Relaxed crystal structures

ThBr2Cl2 (C2/m), relaxed in r2SCAN+rVV10:
{"group": "C2/m", "cell": {"a": 10.927, "b": 8.566, "c": 7.112, "beta": 94.42}, "sites": [["Th", "4i", 0.2014, 0, 0.4314], ["Br", "4i", 0.0549, 0, 0.7581], ["Br", "4i", 0.339, 0, 0.1296], ["Cl", "8j", 0.1371, 0.3097, 0.3509]]}

TeBr2Cl2 (I-42m), relaxed in r2SCAN+rVV10:
{"group": "I-42m", "cell": {"a": 10.812, "c": 10.799}, "sites": [["Te", "8i", 0.143, 0.143, 0.1402], ["Cl", "8i", 0.127, 0.127, 0.8731], ["Cl", "8i", 0.1311, 0.1311, 0.3582], ["Br", "16j", 0.3748, 0.1305, 0.1265]]}

SeBr2Cl2 (I-42m), relaxed in r2SCAN+rVV10:
{"group": "I-42m", "cell": {"a": 10.425, "c": 10.529}, "sites": [["Se", "8i", 0.1422, 0.1422, 0.138], ["Cl", "8i", 0.1245, 0.1245, 0.8785], ["Cl", "8i", 0.1279, 0.1279, 0.3476], ["Br", "16j", 0.3689, 0.1292, 0.1248]]}

SeBr2Cl2 (I-42m), relaxed in r2SCAN+rVV10:
{"group": "I-42m", "cell": {"a": 10.62, "c": 10.492}, "sites": [["Se", "8i", 0.1413, 0.1413, 0.145], ["Br", "8i", 0.1267, 0.1267, 0.8709], ["Br", "8i", 0.1279, 0.1279, 0.3718], ["Cl", "16j", 0.3502, 0.1283, 0.1315]]}

SeBr2Cl2 (P2/c), relaxed in r2SCAN+rVV10:
{"group": "P2/c", "cell": {"a": 6.396, "b": 7.31, "c": 6.447, "beta": 106.58}, "sites": [["Se", "2e", 0, 0.1616, 0.25], ["Br", "4g", 0.2494, 0.1307, 0.9974], ["Cl", "4g", 0.222, 0.3651, 0.4551]]}

TeBr2Cl2 (P2/c), relaxed in r2SCAN+rVV10:
{"group": "P2/c", "cell": {"a": 6.551, "b": 7.56, "c": 6.748, "beta": 107.24}, "sites": [["Te", "2e", 0, 0.1608, 0.25], ["Br", "4g", 0.2578, 0.1382, 0.9997], ["Cl", "4g", 0.2285, 0.3724, 0.4612]]}

TeBr2Cl2 (C2/c), relaxed in r2SCAN+rVV10:
{"group": "C2/c", "cell": {"a": 17.427, "b": 10.499, "c": 15.39, "beta": 116.53}, "sites": [["Te", "8f", 0.1391, 0.0215, 0.3187], ["Te", "8f", -0.0016, 0.7304, 0.1087], ["Cl", "8f", 0.1297, 0.7463, 0.315], ["Cl", "8f", -0.0001, 0.0075, 0.124], ["Cl", "8f", 0.1256, 0.2463, 0.3079], ["Cl", "8f", 0, 0.5068, 0.1253], ["Br", "8f", 0.2448, 0.0073, 0.2494], ["Br", "8f", 0.246, 0.0197, 0.4954], ["Br", "8f", 0.115, 0.7428, 0.0568], ["Br", "8f", 0.8771, 0.7404, 0.9417]]}

TeBr2Cl2 (I-42m), relaxed in r2SCAN+rVV10:
{"group": "I-42m", "cell": {"a": 10.964, "c": 10.908}, "sites": [["Te", "8i", 0.1426, 0.1426, 0.1459], ["Br", "8i", 0.1316, 0.1316, 0.8686], ["Br", "8i", 0.1289, 0.1289, 0.3764], ["Cl", "16j", 0.3579, 0.131, 0.1342]]}
